Relaxed structures: C2/m Ni3Sn4(001) on F-43m AlAs(100)

4 cells of Ni3Sn4(001) on 6 of AlAs(100), with [010] along [01-1]; the film is strained by −0.8% and −0.9% in the plane and +0.9% along its normal. The learned potential PET-MAD placed the film on the substrate, for up to three pairs of terminations. DFT then relaxed up to 6 Å on each side of the interface, with the rest of the substrate held and the rest of the film rigid, and the same atoms of each slab alone.

The strained slab of C2/m Ni3Sn4(001) alone (36 Ni and 48 Sn atoms), relaxed in r2SCAN+rVV10:
84
Lattice="0 8.0146 0 -12.0219 -4.0073 0 0 0 26.88" pbc="T T F"
Sn -9.7 -0.104 6.83
Sn -3.688 1.899 6.83
Sn -9.7 3.903 6.83
Sn -3.688 5.907 6.83
Ni -8.088 -2.108 6.939
Ni -2.077 -0.104 6.939
Ni -8.088 1.9 6.939
Ni -2.076 3.903 6.939
Sn -6.491 -0.112 7.322
Sn -0.48 1.891 7.322
Sn -6.491 3.895 7.323
Sn -0.48 5.899 7.323
Ni -10.205 -2.109 8.383
Ni -4.194 -0.106 8.382
Ni -10.205 1.898 8.382
Ni -4.194 3.901 8.382
Sn -7.862 -2.112 9.387
Sn -1.851 -0.109 9.387
Sn -7.862 1.895 9.387
Sn -1.851 3.898 9.387
Sn -10.644 -0.107 9.918
Sn -4.633 1.897 9.918
Sn -10.644 3.9 9.918
Sn -4.633 5.904 9.918
Ni -6.305 -0.108 10.067
Ni -0.294 1.895 10.067
Ni -6.305 3.899 10.067
Ni -0.295 5.903 10.067
Ni -6.696 -2.118 11.737
Ni -0.685 -0.114 11.737
Ni -6.696 1.89 11.737
Ni -0.685 3.893 11.737
Sn -8.407 -0.112 11.853
Sn -2.396 1.891 11.853
Sn -8.407 3.895 11.853
Sn -2.396 5.899 11.853
Sn -11.172 -2.111 12.49
Sn -5.161 -0.108 12.49
Sn -11.172 1.896 12.49
Sn -5.161 3.9 12.49
Ni -8.857 -2.1 13.442
Ni -2.846 -0.096 13.442
Ni -8.857 1.907 13.442
Ni -2.846 3.911 13.442
Sn -6.543 -2.082 14.389
Sn -0.532 -0.078 14.389
Sn -6.543 1.926 14.389
Sn -0.532 3.929 14.389
Sn -9.308 -0.075 15.028
Sn -3.297 1.929 15.028
Sn -9.308 3.932 15.028
Sn -3.297 5.936 15.028
Ni -11.019 -2.076 15.141
Ni -5.008 -0.072 15.141
Ni -11.019 1.931 15.141
Ni -5.008 3.935 15.141
Ni -11.397 -0.075 16.789
Ni -5.386 1.929 16.789
Ni -11.397 3.932 16.789
Ni -5.386 5.936 16.789
Sn -7.063 -0.077 16.953
Sn -1.052 1.926 16.953
Sn -7.063 3.93 16.953
Sn -1.052 5.934 16.953
Sn -9.85 -2.079 17.484
Sn -3.839 -0.075 17.484
Sn -9.85 1.929 17.484
Sn -3.839 3.932 17.484
Ni -7.497 -2.082 18.504
Ni -1.486 -0.079 18.504
Ni -7.497 1.925 18.504
Ni -1.486 3.928 18.504
Sn -11.226 -0.077 19.57
Sn -5.215 1.927 19.57
Sn -11.226 3.931 19.57
Sn -5.215 5.934 19.57
Ni -9.641 -2.083 19.939
Ni -3.63 -0.079 19.939
Ni -9.641 1.925 19.939
Ni -3.63 3.928 19.939
Sn -8.034 -0.077 20.052
Sn -2.023 1.927 20.052
Sn -8.034 3.93 20.052
Sn -2.023 5.934 20.052

The interface (42 Al, 42 As, 36 Ni and 48 Sn atoms), relaxed in r2SCAN+rVV10:
168
Lattice="0 8.0146 0 -12.0219 -4.0073 0 0 0 48" pbc="T T F"
As -6.008 -0.023 6.831
As -10.015 3.984 6.831
As -2.001 3.984 6.831
Al -7.49 -0.001 8.624
Al -4.533 0.002 8.628
Al -11.498 4.006 8.624
Al -8.54 4.009 8.628
Al -3.483 4.006 8.624
Al -0.526 4.009 8.628
As -12.018 -2.002 9.94
As -8.015 -2.003 9.942
As -8.011 2.005 9.94
As -4.007 2.004 9.942
As -4.003 6.012 9.94
As 0 6.012 9.942
Al -10.018 -1.98 11.371
Al -10.017 1.98 11.369
Al -6.011 2.028 11.371
Al -2.003 1.98 11.369
Al -6.01 5.987 11.369
Al -2.004 6.035 11.371
As -10.018 0 12.78
As -6.011 0 12.78
As -2.004 0 12.78
As -10.018 4.007 12.78
As -6.011 4.007 12.78
As -2.004 4.007 12.78
Al -8.015 0 14.197
Al -4.007 0 14.197
Al 0 0 14.197
Al -8.015 4.007 14.197
Al -4.007 4.007 14.197
Al 0 4.007 14.197
As -8.015 -2.004 15.614
As -8.015 2.004 15.614
As -4.007 2.004 15.614
As 0 2.004 15.614
As -4.007 6.011 15.614
As 0 6.011 15.614
Al -10.018 -2.004 17.031
Al -6.011 -2.004 17.031
Al -10.018 2.004 17.031
Al -6.011 2.004 17.031
Al -2.004 2.004 17.031
Al -2.004 6.011 17.031
As -10.018 0 18.447
As -6.011 0 18.447
As -2.004 0 18.447
As -10.018 4.007 18.447
As -6.011 4.007 18.447
As -2.004 4.007 18.447
Al -8.015 0 19.864
Al -4.007 0 19.864
Al 0 0 19.864
Al -8.015 4.007 19.864
Al -4.007 4.007 19.864
Al 0 4.007 19.864
As -12.006 -2.003 21.227
As -7.998 -2.003 21.293
As -7.949 2.003 21.26
As -4.067 2.004 21.321
As -4.009 6.01 21.257
As -0.01 6.01 21.296
Al -9.949 2.002 22.628
Al -1.978 2.005 22.605
Al -10.042 -2.001 22.669
Al -5.97 6.007 22.71
Al -2.051 6.01 22.712
Al -6.06 2 22.841
As -10.015 0.017 24.042
As -10.014 3.991 24.032
As -2.029 0.074 24.072
As -2.028 3.934 24.079
As -6.063 -0.086 24.238
As -6.065 4.085 24.237
Al -0.013 4.662 25.314
Al -0.009 7.387 25.313
Al -8.174 -0.409 25.636
Al -4.002 0.196 25.575
Al -4.005 3.805 25.576
Al -8.179 4.399 25.633
As -2.965 6.008 26.43
As -11.466 -2.026 26.624
As -7.756 1.997 26.564
Ni -9.143 -2.015 27.304
Sn -5.148 2 27.693
Ni -3.57 -0.106 27.913
Sn -11.129 0.272 27.91
Sn -11.105 3.735 27.928
Ni -3.572 4.109 27.914
Sn -5.36 6.01 28.026
Ni -9.355 1.995 28.228
Sn -2.013 2 28.35
Sn -7.929 -0.118 28.589
Sn -7.925 4.109 28.592
Sn -1.829 6.004 28.746
Ni -11.592 -2.002 29.194
Ni -5.603 0.05 29.543
Ni -5.602 3.955 29.544
Ni -11.562 2.003 29.692
Sn -9.339 -2.005 30.476
Sn -3.258 0.04 30.488
Sn -3.258 3.966 30.49
Sn -9.251 2.006 30.673
Sn -6.014 -2.004 31.131
Sn -0.022 0.089 31.076
Sn -6.027 2.001 31.117
Sn -0.021 3.915 31.074
Ni -7.697 -0.031 31.24
Ni -1.719 2 31.199
Ni -7.693 4.038 31.246
Ni -1.689 6.011 31.305
Ni -8.096 -2.01 32.903
Ni -2.085 -0.006 32.903
Ni -8.096 1.998 32.903
Ni -2.085 4.001 32.903
Sn -9.807 -0.004 33.019
Sn -3.796 2 33.019
Sn -9.807 4.003 33.019
Sn -3.796 6.007 33.019
Sn -6.562 0.001 33.655
Sn -0.551 2.004 33.655
Sn -6.562 4.008 33.655
Sn -0.551 6.011 33.655
Ni -10.258 -1.992 34.607
Ni -4.247 0.012 34.607
Ni -10.258 2.015 34.607
Ni -4.247 4.019 34.607
Sn -7.944 -1.974 35.555
Sn -1.933 0.03 35.555
Sn -7.944 2.034 35.555
Sn -1.933 4.037 35.555
Sn -10.709 0.033 36.193
Sn -4.698 2.037 36.193
Sn -10.709 4.041 36.193
Sn -4.698 6.044 36.193
Ni -6.409 0.036 36.307
Ni -0.398 2.039 36.307
Ni -6.409 4.043 36.307
Ni -0.398 6.047 36.307
Ni -6.787 -1.971 37.954
Ni -0.776 0.033 37.954
Ni -6.787 2.037 37.954
Ni -0.776 4.04 37.954
Sn -8.464 0.031 38.119
Sn -2.453 2.034 38.119
Sn -8.464 4.038 38.119
Sn -2.453 6.042 38.119
Sn -11.251 -1.97 38.649
Sn -5.24 0.033 38.649
Sn -11.251 2.037 38.649
Sn -5.24 4.04 38.649
Ni -8.898 -1.974 39.669
Ni -2.887 0.029 39.669
Ni -8.898 2.033 39.669
Ni -2.887 4.037 39.669
Sn -6.615 -1.972 40.736
Sn -0.605 0.031 40.736
Sn -6.615 2.035 40.736
Sn -0.605 4.039 40.736
Ni -11.042 -1.975 41.104
Ni -5.031 0.029 41.104
Ni -11.042 2.033 41.104
Ni -5.031 4.036 41.104
Sn -9.435 0.031 41.218
Sn -3.424 2.035 41.218
Sn -9.435 4.038 41.218
Sn -3.424 6.042 41.218
